Relaxed structures from a DFT study of interstitial O in amorphous In-Zn oxide (In:Zn = 5:1)

They can include metastable forms and reference structures, such as a clean host or a free molecule. Learned potentials proposed many of the starting structures, and made any amorphous part.

A periodic cell (In60O103Zn12), relaxed in r2SCAN:
175
Lattice="13.2563 0 0 0 13.2563 0 0 0 13.2563" pbc="T T T"
O 10.185 1.701 0.144
O 2.456 1.926 0.122
In 11.838 6.134 0.198
In 1.579 8.273 0.158
In 1.006 3.48 0.674
O 10.749 11.986 0.697
O 7.402 7.4 0.927
O 11.32 8.201 0.939
O 3.142 9.62 0.937
O 9.882 5.882 1.044
O 0.248 9.831 1.012
In 11.955 0.539 1.061
In 4.006 5.258 1.119
O 7.802 3.669 1.161
Zn 9.313 8.257 1.221
O 0.756 13.011 1.243
In 4.257 1.359 1.254
O 2.712 6.935 1.319
In 1.815 11.209 1.384
In 6.269 11.141 1.607
O 13.073 2.234 1.903
O 12.935 5.161 1.939
In 9.298 2.379 2.026
O 2.322 4.214 2.049
O 4.858 3.283 2.075
O 5.24 12.949 2.325
In 3.722 8.43 2.537
Zn 1.369 6.012 2.566
O 10.538 0.7 2.718
O 4.881 6.524 2.728
O 7.902 11.836 2.673
In 12.319 8.65 2.845
In 9.984 11.774 2.785
O 5.691 9.413 2.857
O 3.009 1.322 2.967
In 6.802 7.327 3.01
O 0.91 7.846 3.005
In 0.974 0.813 3.131
In 6.66 3.744 3.087
In 9.7 5.846 3.137
O 8.795 7.88 3.087
O 10.659 9.86 3.091
O 7.627 1.893 3.244
O 10.295 3.802 3.224
In 12.343 3.69 3.321
O 2.452 11.302 3.37
O 7.685 5.448 3.555
O 12.852 12.524 3.631
In 3.361 3.389 3.691
In 6.938 0.049 3.814
O 11.219 7.118 4.076
In 3.818 12.79 4.056
O 2.476 5.412 4.266
O 12.943 1.95 4.522
O 5.129 4.231 4.618
O 3.301 8.356 4.586
In 9.68 8.799 4.725
In 11.412 0.417 4.75
In 4.236 6.421 4.807
In 0.854 11.397 4.836
O 10.179 12.059 4.845
Zn 1.385 8.142 4.88
O 5.493 11.713 4.883
O 13.104 9.488 4.971
O 2.002 0.056 5.143
In 5.92 9.686 5.064
O 6.037 7.576 5.175
O 5.026 0.981 5.257
O 12.586 4.578 5.255
O 7.981 9.913 5.317
O 2.295 2.874 5.505
O 7.848 0.035 5.71
In 1.363 4.83 5.876
In 11.709 6.449 6.042
O 7.871 3.601 6.089
O 9.503 6.982 6.145
O 10.508 1.739 6.178
O 0.648 6.876 6.224
In 0.767 1.392 6.265
In 9.025 11.39 6.415
Zn 11.594 3.355 6.503
In 5.911 4.301 6.526
In 3.65 1.65 6.6
O 10.393 9.648 6.633
O 12.661 13.028 6.615
In 6.008 12.779 6.731
In 8.451 1.766 6.774
O 1.331 10.823 6.768
O 4.32 5.925 6.885
In 12.586 9.504 7.044
In 8.856 5.188 7.09
O 5.035 9.562 7.182
O 10.875 4.85 7.449
In 5.73 7.476 7.39
O 6.943 5.772 7.566
O 4.146 12.485 7.61
O 12.848 2.451 7.678
O 4.633 3.135 7.727
In 3.201 10.536 7.67
O 1.726 4.812 7.848
O 11.878 7.648 7.818
O 7.33 11.539 7.797
In 9.45 8.148 7.934
In 11.285 0.724 8.033
O 2.171 1.179 7.984
O 6.846 1.015 8.068
Zn 0.514 12.179 8.133
O 9.992 12.179 8.222
In 0.728 6.664 8.401
O 7.319 8.38 8.385
O 2.584 8.635 8.408
O 9.442 1.528 8.709
In 3.565 4.956 8.806
O 1.148 8.726 8.772
O 12.566 10.72 8.778
O 7.463 3.702 9.069
O 9.198 6.236 9.092
In 6.493 10.123 9.099
In 5.85 2.39 9.338
O 2.074 11.495 9.312
In 8.255 12.97 9.312
O 12.853 0.391 9.416
In 0.823 2.16 9.377
In 3.347 13.133 9.458
O 5.139 6.47 9.574
O 9.506 9.24 9.687
In 10.982 5.363 9.788
O 12.955 5.621 9.803
In 10.748 10.84 9.795
In 7.213 5.75 9.868
O 2.405 6.395 9.976
O 4.678 9.977 10.211
O 5.076 0.679 10.299
In 3.642 8.071 10.265
In 8.845 2.818 10.393
O 1.814 3.602 10.359
O 4.674 3.861 10.396
In 0.65 10.22 10.493
O 7.455 11.38 10.49
O 10.786 3.408 10.55
O 2.238 1.031 10.764
O 10.348 12.526 11.011
O 7.996 1.015 11.102
Zn 12.218 13.043 11.146
O 11.882 9.668 11.246
In 1.104 5.352 11.345
In 9.556 8.051 11.358
O 7.642 7.084 11.509
In 3.349 2.74 11.609
O 7.803 4.222 11.636
Zn 4.604 5.651 11.589
O 2.211 9.25 11.562
O 10.656 6.369 11.655
O 0.292 11.803 11.84
Zn 6.24 0.32 11.859
Zn 11.624 2.774 12.132
O 4.465 7.605 12.144
Zn 7.709 10.649 12.235
In 4.004 10.309 12.288
O 12.737 1.194 12.412
In 1.519 0.144 12.514
O 2.921 4.704 12.543
O 12.868 4.209 12.58
O 0.37 6.865 12.609
In 9.233 13.21 12.637
O 5.278 1.852 12.754
Zn 6.236 7.945 12.751
Zn 6.489 3.331 12.948
O 9.23 9.543 12.852
O 5.716 5.159 13.143
O 5.982 10.024 13.087
O 3.18 12.118 13.087
O 7.325 12.465 13.142
In 8.067 5.575 13.249
In 11.625 10.127 13.231

A periodic cell (In60O103Zn12), relaxed in HSE06:
175
Lattice="13.2563 0 0 0 13.2563 0 0 0 13.2563" pbc="T T T"
In 8.053 5.559 0.004
O 2.442 1.945 0.118
O 10.167 1.673 0.164
In 11.837 6.133 0.221
In 1.569 8.285 0.164
In 0.961 3.471 0.694
O 10.769 11.959 0.724
O 7.387 7.373 0.93
O 3.135 9.617 0.948
O 9.865 5.914 1.043
O 11.324 8.211 0.966
O 0.267 9.839 0.993
In 11.955 0.524 1.069
In 3.978 5.286 1.097
O 7.795 3.666 1.16
Zn 9.305 8.23 1.218
O 0.764 13.015 1.244
In 4.25 1.39 1.255
O 2.694 6.956 1.338
In 1.821 11.215 1.372
In 6.261 11.169 1.597
O 13.066 2.219 1.925
In 9.287 2.359 2.026
O 2.314 4.231 2.017
O 12.913 5.136 1.974
O 4.841 3.305 2.072
O 5.243 12.977 2.321
In 3.737 8.435 2.526
Zn 1.346 6.012 2.565
O 10.538 0.685 2.719
O 4.872 6.53 2.721
O 7.905 11.841 2.651
O 5.681 9.441 2.841
In 9.985 11.761 2.796
In 12.267 8.622 2.884
O 3.001 1.347 2.96
In 6.795 7.31 2.995
O 0.838 7.822 3.026
In 0.969 0.796 3.136
In 6.646 3.74 3.059
In 9.678 5.827 3.129
O 8.78 7.864 3.092
O 7.606 1.891 3.223
O 10.286 3.794 3.19
O 10.644 9.853 3.153
In 12.322 3.665 3.34
O 2.457 11.335 3.353
O 7.67 5.432 3.541
O 12.846 12.509 3.64
In 3.344 3.418 3.666
In 6.956 0.039 3.798
O 11.174 7.085 4.101
In 3.81 12.825 4.056
O 2.476 5.399 4.281
O 12.933 1.93 4.527
O 5.128 4.223 4.618
O 3.276 8.337 4.551
In 9.635 8.776 4.741
In 11.415 0.405 4.751
In 4.221 6.435 4.795
In 0.867 11.383 4.816
O 10.135 12.094 4.849
Zn 1.362 8.124 4.879
O 5.497 11.755 4.855
O 13.1 9.489 4.99
In 5.922 9.732 5.014
O 1.967 0.055 5.098
O 6.04 7.608 5.109
O 4.96 0.98 5.315
O 12.586 4.562 5.261
O 7.966 9.926 5.306
O 2.263 2.888 5.47
O 7.816 0.066 5.7
In 1.349 4.816 5.886
In 11.706 6.432 6.049
O 7.918 3.617 6.134
O 10.517 1.72 6.192
O 0.646 6.841 6.237
O 9.488 6.981 6.178
In 0.775 1.356 6.256
In 9.006 11.39 6.414
Zn 11.611 3.338 6.533
In 5.973 4.351 6.487
In 3.651 1.808 6.597
O 10.358 9.652 6.622
O 12.656 13.018 6.622
O 1.358 10.819 6.739
In 5.981 12.811 6.724
In 8.461 1.761 6.775
O 4.402 6.005 6.873
In 12.536 9.518 7.025
In 8.886 5.191 7.14
O 5.044 9.55 7.118
In 5.846 7.532 7.278
O 10.896 4.851 7.457
O 6.97 5.793 7.584
O 12.901 2.436 7.663
O 4.698 3.218 7.691
In 3.204 10.507 7.655
O 4.203 12.373 7.678
O 1.816 4.834 7.844
O 11.87 7.665 7.773
O 7.313 11.566 7.772
In 9.482 8.145 7.949
In 11.276 0.689 8.027
O 2.231 1.19 7.962
O 6.849 1.033 8.053
Zn 0.516 12.14 8.117
O 9.976 12.166 8.234
In 0.767 6.664 8.394
O 7.346 8.428 8.372
O 2.597 8.636 8.437
O 9.447 1.517 8.703
In 3.66 5.032 8.763
O 1.189 8.709 8.784
O 12.559 10.694 8.764
O 7.441 3.693 9.105
O 9.211 6.214 9.119
In 6.471 10.153 9.067
In 5.827 2.38 9.325
O 2.075 11.491 9.293
In 8.235 12.971 9.294
O 12.839 0.379 9.399
In 0.836 2.101 9.365
In 3.379 13.105 9.45
O 5.162 6.387 9.693
O 9.595 9.191 9.701
In 10.998 5.369 9.829
O 12.955 5.696 9.799
In 10.757 10.837 9.812
In 7.228 5.723 9.897
O 2.431 6.378 9.979
O 4.699 9.949 10.212
O 5.127 0.633 10.262
O 4.577 3.775 10.339
In 3.64 8.07 10.281
In 8.837 2.808 10.389
O 7.517 11.338 10.447
O 1.594 3.528 10.517
In 0.673 10.24 10.492
O 10.757 3.426 10.572
O 2.281 1.006 10.75
O 10.383 12.504 11.036
O 8.023 1.002 11.087
Zn 12.245 13.043 11.153
In 1.081 5.375 11.349
O 11.932 9.731 11.267
In 9.536 8.031 11.37
O 7.648 7.065 11.52
In 3.268 2.773 11.6
O 7.803 4.216 11.649
Zn 4.582 5.67 11.582
O 2.207 9.245 11.565
O 10.681 6.391 11.671
O 0.352 11.837 11.811
Zn 6.252 0.343 11.861
Zn 11.635 2.779 12.132
O 4.457 7.676 12.166
Zn 7.707 10.652 12.22
In 4.007 10.266 12.303
O 12.728 1.194 12.433
In 1.547 0.148 12.516
O 2.931 4.75 12.509
O 12.828 4.236 12.631
O 0.374 6.855 12.647
In 9.25 13.204 12.623
Zn 6.243 7.949 12.748
O 5.275 1.841 12.766
O 9.22 9.512 12.847
Zn 6.463 3.34 12.946
O 5.689 5.167 13.134
O 5.986 10.05 13.097
O 3.176 12.084 13.078
O 7.357 12.464 13.118
In 11.641 10.114 13.247

A periodic cell (In60O102Zn12), relaxed in r2SCAN:
174
Lattice="13.2563 0 0 0 13.2563 0 0 0 13.2563" pbc="T T T"
O 2.479 1.786 0.112
O 10.217 1.762 0.092
In 11.928 6.089 0.2
In 1.511 8.245 0.243
In 1.053 3.454 0.624
O 7.59 7.32 0.725
O 10.765 12.054 0.66
O 11.345 8.193 0.83
In 11.969 0.584 1.044
In 3.92 5.133 1.039
O 3.119 9.563 0.98
O 7.81 3.804 1.097
O 10.101 5.579 1.085
O 0.216 9.863 1.052
O 2.782 6.875 1.244
O 0.739 12.993 1.227
In 4.274 1.379 1.252
Zn 9.414 8.539 1.267
In 1.83 11.198 1.392
In 6.348 11.218 1.533
O 13.088 2.244 1.871
O 12.998 5.154 1.936
In 9.311 2.489 1.962
O 4.858 3.337 2.034
O 2.287 4.148 2.134
O 5.27 12.961 2.344
In 3.763 8.35 2.498
Zn 1.424 5.973 2.585
O 10.503 0.758 2.675
In 6.848 7.238 2.674
In 12.317 8.684 2.735
O 5.784 9.322 2.686
O 7.919 11.847 2.698
In 10.01 11.826 2.75
O 4.925 6.49 2.76
O 0.929 7.844 2.827
O 10.554 9.841 2.891
O 3.055 1.333 2.997
In 6.667 3.797 3.036
O 8.788 7.865 3
In 0.992 0.831 3.087
O 7.618 1.936 3.148
In 9.721 5.833 3.106
In 12.378 3.71 3.307
O 10.314 3.785 3.314
O 2.444 11.275 3.369
O 7.697 5.487 3.56
O 12.792 12.566 3.561
In 3.394 3.414 3.73
In 6.962 0.102 3.774
O 11.224 7.158 4.01
In 3.798 12.757 4.059
O 2.555 5.452 4.292
O 12.957 1.964 4.501
O 3.281 8.379 4.522
O 5.191 4.156 4.631
In 9.7 8.783 4.638
In 11.387 0.476 4.7
Zn 1.357 8.2 4.72
O 13.014 9.528 4.77
In 6.07 9.67 4.759
In 0.795 11.421 4.761
O 10.2 12.071 4.815
In 4.29 6.484 4.854
O 5.442 11.618 4.883
O 1.93 0.023 5.052
O 12.668 4.601 5.245
O 8.043 9.938 5.186
O 4.937 0.872 5.36
O 5.895 7.754 5.444
O 2.287 2.934 5.548
O 7.793 0.031 5.681
In 1.431 4.918 5.924
In 11.758 6.479 5.971
O 7.928 3.596 6.059
O 0.683 6.96 6.075
O 9.549 7.008 6.1
In 0.778 1.36 6.233
O 10.519 1.764 6.169
In 8.97 11.421 6.355
Zn 11.688 3.359 6.494
In 5.991 4.34 6.535
In 3.652 1.772 6.647
O 10.309 9.657 6.569
O 12.652 12.987 6.585
O 1.185 10.679 6.692
In 5.907 12.708 6.733
In 8.434 1.75 6.759
O 4.356 5.837 6.889
In 12.43 9.621 6.871
In 8.959 5.172 7.022
O 10.986 4.887 7.409
O 7.074 5.836 7.479
In 5.665 7.402 7.587
O 12.893 2.405 7.689
O 4.693 3.172 7.739
O 11.998 7.738 7.691
O 7.259 11.484 7.749
In 9.205 8.181 7.85
In 2.855 10.296 7.836
O 4.253 11.953 7.805
O 2.188 1.03 7.865
O 1.778 5.158 7.907
In 11.282 0.728 7.991
O 6.809 0.973 8.027
Zn 0.452 12.167 8.134
O 9.952 12.187 8.151
In 0.671 6.945 8.289
O 7.179 8.613 8.309
O 4.39 8.964 8.375
O 9.433 1.498 8.673
O 12.524 10.645 8.738
In 3.608 4.871 8.859
O 1.618 8.698 8.942
O 7.487 3.645 9.009
O 9.269 6.221 8.995
In 6.22 10.268 9.167
O 1.889 11.478 9.336
In 8.211 12.955 9.271
O 12.81 0.319 9.401
In 0.946 1.924 9.357
In 5.862 2.345 9.353
O 5.335 6.253 9.541
O 9.563 9.166 9.595
In 10.685 10.833 9.697
In 11.058 5.397 9.754
In 7.345 5.681 9.845
O 13.004 5.921 9.821
In 3.623 12.644 9.757
O 1.826 3.512 10.234
In 3.361 8.239 10.161
O 5.202 0.617 10.331
In 8.888 2.802 10.333
O 4.66 3.715 10.414
O 2.833 6.229 10.396
O 4.552 10.805 10.44
O 7.567 11.314 10.422
O 10.821 3.434 10.476
In 0.571 10.1 10.461
O 2.35 0.83 10.722
O 10.345 12.474 10.977
O 8.054 1.019 11.078
Zn 12.196 13.001 11.136
O 11.765 9.539 11.204
In 1.11 5.281 11.289
Zn 4.611 5.939 11.401
O 7.84 7.131 11.38
In 9.796 8.161 11.359
In 3.33 2.649 11.592
O 7.849 4.254 11.569
O 10.546 6.266 11.716
O 2.13 9.261 11.654
O 4.679 8.083 11.806
Zn 6.298 0.41 11.924
O 0.139 11.659 11.899
Zn 11.641 2.771 12.079
Zn 7.759 10.69 12.193
O 12.763 1.167 12.353
In 4.063 10.209 12.398
In 1.505 0.044 12.489
O 12.855 4.196 12.537
Zn 6.449 7.966 12.544
O 0.4 6.84 12.573
In 9.282 13.244 12.602
O 2.606 4.432 12.674
O 5.34 1.929 12.791
O 9.297 9.64 12.84
Zn 6.448 3.548 12.906
O 5.489 5.289 12.954
In 8.516 5.627 13.01
O 6.112 10.032 13.111
In 11.717 10.255 13.146
O 3.147 12.05 13.132
O 7.381 12.51 13.139

A periodic cell (In60O103Zn12, charge -1, net moment 1 μB), relaxed in r2SCAN:
175
Lattice="13.2563 0 0 0 13.2563 0 0 0 13.2563" pbc="T T T"
O 3.208 12.299 0.001
O 10.037 1.545 0.14
O 2.391 2.016 0.131
In 11.857 6.181 0.145
In 1.561 8.323 0.194
In 0.895 3.55 0.74
O 10.775 11.959 0.65
O 7.35 7.347 0.851
O 11.407 8.195 0.928
In 11.883 0.67 0.974
In 4.016 5.276 1.022
O 9.854 6.022 1.005
O 3.119 9.693 1.007
Zn 9.353 8.156 1.116
O 0.241 9.864 1.055
In 4.221 1.253 1.203
O 7.745 3.702 1.165
O 0.679 13.084 1.199
O 2.774 6.979 1.256
In 1.765 11.303 1.393
In 6.349 11.137 1.555
In 9.183 2.26 1.916
O 13.014 2.296 1.943
O 4.848 3.283 1.996
O 2.349 4.299 1.958
O 12.961 5.211 2.034
O 5.279 12.903 2.381
Zn 1.432 6.018 2.633
In 3.676 8.454 2.566
O 10.507 0.692 2.708
O 10.356 3.795 2.746
O 7.963 11.769 2.674
In 10.075 11.79 2.749
O 4.873 6.535 2.761
In 12.42 8.676 2.817
O 5.738 9.359 2.761
O 3 1.301 2.91
In 6.81 7.287 2.881
O 1.049 7.868 3.049
O 8.791 7.89 3.02
O 10.728 9.882 3.036
In 0.897 0.84 3.086
In 6.637 3.737 3.078
In 9.72 5.863 3.126
O 7.547 1.844 3.16
O 2.473 11.261 3.351
In 12.316 3.796 3.466
In 3.366 3.403 3.591
O 7.671 5.458 3.607
O 12.755 12.513 3.583
In 6.988 13.23 3.792
O 11.285 7.24 4.016
In 3.77 12.809 4.097
O 2.542 5.374 4.298
O 12.825 1.991 4.517
O 5.132 4.159 4.603
O 3.372 8.435 4.623
In 9.734 8.853 4.629
In 0.825 11.382 4.734
In 11.345 0.435 4.75
In 4.24 6.467 4.845
In 6.021 9.679 4.844
O 10.128 12.063 4.831
O 1.832 0.021 4.948
O 10.355 4.673 4.856
O 13.129 9.46 4.884
O 5.442 11.65 4.92
Zn 1.446 8.124 4.963
O 2.236 2.825 5.314
O 8.013 9.908 5.252
O 12.89 4.696 5.391
O 5.956 7.675 5.386
O 4.755 0.865 5.532
O 7.763 0.045 5.704
O 7.822 3.446 5.929
In 11.676 6.41 5.925
In 1.608 4.766 6.094
O 9.523 7.14 6.093
In 0.738 1.339 6.164
O 10.482 1.76 6.209
In 8.927 5.152 6.439
In 8.958 11.423 6.399
Zn 11.601 3.437 6.493
In 6.018 4.308 6.47
O 1.462 6.833 6.468
O 10.323 9.683 6.608
O 12.612 12.991 6.581
In 3.547 2.035 6.741
O 1.263 10.78 6.702
In 8.449 1.735 6.85
In 5.897 12.776 6.77
O 4.388 5.796 6.881
In 12.428 9.724 6.887
O 10.806 4.946 7.449
O 7.188 5.77 7.438
O 12.242 7.716 7.46
O 12.877 2.449 7.586
In 5.719 7.348 7.579
O 7.284 11.498 7.745
O 2.164 0.888 7.779
O 4.949 3.112 7.759
In 9.118 8.227 7.84
O 2.228 3.793 7.886
In 2.87 10.284 7.868
In 11.31 0.75 8.026
O 4.463 11.744 7.952
O 6.89 0.931 8.085
Zn 0.53 12.279 8.13
O 9.98 12.179 8.179
O 7.119 8.639 8.331
In 0.799 7.089 8.413
O 4.375 8.868 8.37
O 12.582 10.731 8.715
O 9.483 1.472 8.76
In 3.791 4.858 8.777
In 1.083 2.125 9.13
O 7.601 3.551 9.101
O 1.623 8.886 9.056
In 6.108 10.349 9.088
O 9.265 6.502 9.221
O 1.95 11.574 9.32
In 8.249 12.899 9.309
O 12.892 0.453 9.389
In 5.97 2.278 9.439
In 11.053 5.431 9.616
O 13.077 5.737 9.591
O 5.381 6.119 9.562
O 9.587 9.223 9.577
O 2.511 6.318 9.744
In 10.771 10.83 9.73
In 7.43 5.55 9.815
In 3.653 12.668 9.773
In 3.391 8.237 10.198
O 5.339 0.47 10.274
O 10.944 3.463 10.361
O 4.594 3.615 10.377
O 7.477 11.277 10.444
In 9.032 2.721 10.478
In 0.653 10.26 10.502
O 4.479 10.723 10.488
O 2.479 0.96 10.678
O 1.166 3.32 10.78
O 10.409 12.481 10.975
O 8.062 0.939 11.116
Zn 12.255 13.065 11.101
In 9.53 7.916 11.15
O 11.943 9.711 11.212
In 1.12 5.437 11.254
Zn 12.383 2.938 11.472
Zn 4.681 5.735 11.453
O 7.654 6.957 11.486
In 3.204 2.779 11.617
O 10.776 6.35 11.566
O 7.888 4.101 11.659
O 2.215 9.358 11.693
O 4.532 7.732 11.848
O 0.342 11.861 11.85
Zn 6.312 0.247 11.919
Zn 7.723 10.518 12.161
O 12.759 1.263 12.35
O 2.97 4.845 12.332
In 1.518 0.238 12.466
O 0.398 6.97 12.502
In 4.003 10.4 12.465
O 12.879 4.405 12.634
Zn 6.265 7.931 12.628
In 9.256 13.056 12.604
O 9.26 9.407 12.742
O 5.309 1.762 12.771
Zn 6.449 3.295 12.945
O 5.701 5.158 13.038
O 6.013 9.952 13.098
O 7.348 12.336 13.145
In 8.068 5.534 13.208
In 11.608 10.097 13.195

A periodic cell (In60O103Zn12, charge -1, net moment 1 μB), relaxed in HSE06:
175
Lattice="13.2563 0 0 0 13.2563 0 0 0 13.2563" pbc="T T T"
O 2.409 2.025 0.11
In 11.86 6.186 0.145
O 10.045 1.521 0.18
In 1.559 8.321 0.209
O 10.792 11.937 0.669
In 0.894 3.553 0.752
O 7.364 7.316 0.823
O 11.408 8.211 0.93
In 11.898 0.652 0.985
In 3.997 5.277 1.011
O 9.877 6.012 1.02
O 3.121 9.677 1.011
O 0.257 9.865 1.045
Zn 9.361 8.154 1.111
In 4.242 1.308 1.216
O 7.777 3.71 1.175
O 0.688 13.077 1.204
O 2.777 6.983 1.271
In 1.773 11.297 1.386
In 6.364 11.155 1.542
In 9.21 2.268 1.941
O 13.037 2.278 1.942
O 4.853 3.308 2
O 2.361 4.293 1.952
O 12.972 5.169 2.026
O 5.298 12.913 2.38
In 3.72 8.449 2.545
Zn 1.431 6.011 2.634
O 10.527 0.677 2.712
O 7.964 11.781 2.668
O 10.35 3.783 2.844
O 4.879 6.552 2.784
In 6.813 7.279 2.827
In 12.383 8.675 2.831
O 5.763 9.358 2.754
In 10.069 11.784 2.76
O 3.016 1.312 2.903
O 0.965 7.83 3.05
O 8.777 7.888 3.016
In 0.916 0.826 3.085
In 6.643 3.737 3.066
In 9.697 5.854 3.136
O 10.717 9.883 3.074
O 7.563 1.856 3.161
O 2.471 11.302 3.337
In 12.331 3.772 3.449
In 3.38 3.422 3.596
O 7.651 5.467 3.564
O 12.781 12.515 3.605
In 6.999 13.243 3.776
O 11.245 7.234 4.033
In 3.782 12.818 4.087
O 2.564 5.372 4.301
O 12.831 1.986 4.509
O 5.156 4.119 4.602
O 3.326 8.431 4.565
In 9.715 8.83 4.639
In 11.361 0.425 4.745
In 0.855 11.388 4.742
In 6.05 9.697 4.824
O 10.11 12.088 4.833
O 1.844 0.036 4.941
O 10.298 4.688 4.889
In 4.218 6.514 4.864
Zn 1.417 8.115 4.946
O 13.135 9.489 4.893
O 5.431 11.643 4.92
O 8.025 9.911 5.244
O 2.237 2.834 5.297
O 12.87 4.702 5.366
O 5.885 7.743 5.454
O 4.735 0.843 5.55
O 7.74 0.051 5.689
In 11.657 6.403 5.926
O 7.838 3.467 6.007
In 1.589 4.763 6.07
O 9.51 7.13 6.128
In 0.734 1.335 6.151
O 10.48 1.741 6.197
In 8.964 11.418 6.396
Zn 11.593 3.427 6.477
In 6.014 4.324 6.46
O 1.478 6.817 6.467
In 8.932 5.154 6.551
O 10.313 9.676 6.606
O 12.612 12.997 6.579
In 3.537 2.044 6.718
O 1.294 10.788 6.702
In 8.445 1.715 6.829
In 5.892 12.768 6.762
O 4.4 5.807 6.875
In 12.415 9.727 6.876
O 12.274 7.719 7.41
O 10.831 4.944 7.459
O 7.163 5.777 7.452
O 12.874 2.444 7.563
In 5.71 7.362 7.604
O 4.936 3.118 7.729
O 7.282 11.497 7.721
O 2.152 0.921 7.759
O 2.215 3.818 7.858
In 9.1 8.229 7.853
In 2.877 10.298 7.892
In 11.301 0.741 8.008
O 4.478 11.744 7.979
O 6.888 0.924 8.079
Zn 0.53 12.272 8.128
O 9.972 12.173 8.188
In 0.801 7.098 8.396
O 7.115 8.646 8.357
O 4.369 8.878 8.409
O 9.48 1.477 8.734
O 12.58 10.722 8.701
In 3.776 4.861 8.752
In 1.061 2.124 9.1
O 7.561 3.548 9.139
O 1.623 8.885 9.06
In 6.102 10.367 9.083
O 9.252 6.462 9.207
O 1.965 11.581 9.326
In 8.243 12.9 9.291
O 12.877 0.462 9.368
In 5.932 2.276 9.406
In 11.048 5.43 9.637
O 13.054 5.803 9.609
O 5.368 6.095 9.563
O 9.662 9.176 9.572
O 2.5 6.311 9.737
In 10.783 10.822 9.734
In 7.412 5.544 9.827
In 3.67 12.664 9.81
In 3.371 8.214 10.201
O 5.339 0.496 10.287
O 4.537 3.592 10.347
O 10.914 3.475 10.386
O 7.502 11.262 10.409
In 9.013 2.717 10.457
In 0.672 10.268 10.504
O 4.507 10.765 10.519
O 2.469 0.954 10.678
O 1.129 3.329 10.732
O 10.444 12.448 10.996
O 8.112 0.918 11.105
Zn 12.282 13.068 11.094
In 1.095 5.448 11.247
In 9.516 7.907 11.155
O 11.977 9.74 11.22
Zn 4.654 5.723 11.447
Zn 12.361 2.935 11.493
O 7.659 6.938 11.476
In 3.122 2.804 11.571
O 10.768 6.358 11.578
O 7.903 4.101 11.672
O 2.217 9.336 11.694
O 4.534 7.73 11.83
O 0.375 11.874 11.831
Zn 6.355 0.265 11.919
Zn 7.717 10.522 12.145
O 2.932 4.849 12.318
O 12.759 1.257 12.362
In 1.532 0.234 12.477
O 0.404 6.957 12.536
In 3.996 10.38 12.466
O 12.893 4.404 12.637
Zn 6.27 7.915 12.608
In 9.292 13.053 12.601
O 9.246 9.383 12.72
O 5.394 1.729 12.836
Zn 6.462 3.309 12.962
O 5.668 5.152 13.037
O 6.006 9.959 13.109
O 7.399 12.315 13.128
In 8.11 5.518 13.206
In 11.636 10.099 13.193
O 3.181 12.253 13.239
